Relaxed crystal structures

AcPt2Si2 (P4/nmm), relaxed in r2SCAN:
{"group": "P4/nmm", "origin": 2, "cell": {"a": 4.38, "c": 10.011}, "sites": [["Ac", "2c", 0.25, 0.25, 0.7445], ["Pt", "2a", 0.75, 0.25, 0], ["Pt", "2c", 0.25, 0.25, 0.3826], ["Si", "2b", 0.75, 0.25, 0.5], ["Si", "2c", 0.25, 0.25, 0.1245]]}

AcPt2Si2 (I4/mmm), relaxed in r2SCAN:
{"group": "I4/mmm", "cell": {"a": 4.363, "c": 10.299}, "sites": [["Ac", "2a", 0, 0, 0], ["Si", "4d", 0, 0.5, 0.25], ["Pt", "4e", 0, 0, 0.3584]]}

ErPt2Si2 (I4/mmm), relaxed in r2SCAN:
{"group": "I4/mmm", "cell": {"a": 4.163, "c": 10.033}, "sites": [["Er", "2a", 0, 0, 0], ["Si", "4d", 0, 0.5, 0.25], ["Pt", "4e", 0, 0, 0.3674]]}

AcPt2Sn2 (I4/mmm), relaxed in r2SCAN:
{"group": "I4/mmm", "cell": {"a": 4.599, "c": 11.159}, "sites": [["Ac", "2a", 0, 0, 0], ["Sn", "4d", 0, 0.5, 0.25], ["Pt", "4e", 0, 0, 0.3777]]}

AcPt2Pb2 (P4/nmm), relaxed in r2SCAN:
{"group": "P4/nmm", "origin": 2, "cell": {"a": 4.855, "c": 10.744}, "sites": [["Ac", "2c", 0.25, 0.25, 0.7648], ["Pt", "2a", 0.75, 0.25, 0], ["Pt", "2c", 0.25, 0.25, 0.3717], ["Pb", "2b", 0.75, 0.25, 0.5], ["Pb", "2c", 0.25, 0.25, 0.1226]]}

AcPt2Pb2 (P21/m), relaxed in r2SCAN:
{"group": "P2_1/m", "cell": {"a": 4.959, "b": 4.755, "c": 10.761, "beta": 91.65}, "sites": [["Ac", "2e", 0.203, 0.25, 0.2402], ["Pt", "2e", 0.2444, 0.25, 0.6334], ["Pt", "2e", 0.8337, 0.25, 0.0009], ["Pb", "2e", 0.326, 0.25, 0.8845], ["Pb", "2e", 0.7415, 0.25, 0.5031]]}

AcPt2Si2 (C2/m), relaxed in r2SCAN:
{"group": "C2/m", "cell": {"a": 16.633, "b": 4.346, "c": 10.972, "beta": 103.12}, "sites": [["Ac", "2a", 0, 0, 0], ["Ac", "2d", 0, 0.5, 0.5], ["Ac", "4i", 0.248, 0, 0.2567], ["Pt", "4i", 0.5835, 0, 0.826], ["Pt", "4i", 0.1929, 0, 0.9449], ["Pt", "4i", 0.5931, 0, 0.229], ["Pt", "4i", 0.1591, 0, 0.5278], ["Si", "4i", 0.0921, 0, 0.7213], ["Si", "4i", 0.6566, 0, 0.0421], ["Si", "4i", 0.0647, 0, 0.315], ["Si", "4i", 0.6863, 0, 0.4395]]}

AcPt2Sn2 (C2/m), no spin, relaxed in r2SCAN:
{"group": "C2/m", "cell": {"a": 18.583, "b": 4.55, "c": 11.626, "beta": 105.48}, "sites": [["Ac", "2a", 0, 0, 0], ["Ac", "2d", 0, 0.5, 0.5], ["Ac", "4i", 0.2481, 0, 0.2396], ["Pt", "4i", 0.5364, 0, 0.7777], ["Pt", "4i", 0.2045, 0, 0.9467], ["Pt", "4i", 0.611, 0, 0.2042], ["Pt", "4i", 0.1523, 0, 0.5298], ["Sn", "4i", 0.1053, 0, 0.7307], ["Sn", "4i", 0.6438, 0, -0.0037], ["Sn", "4i", 0.0645, 0, 0.3025], ["Sn", "4i", 0.6919, 0, 0.4359]]}

AcPt2Si2 (C2/m), relaxed in r2SCAN:
{"group": "C2/m", "cell": {"a": 10.829, "b": 4.372, "c": 9.112, "beta": 115.5}, "sites": [["Ac", "2a", 0, 0, 0], ["Ac", "2c", 0, 0, 0.5], ["Pt", "4i", 0.7603, 0, 0.1054], ["Pt", "4i", 0.629, 0, 0.3223], ["Si", "4i", 0.3718, 0, 0.1997], ["Si", "4i", 0.2456, 0, 0.3769]]}
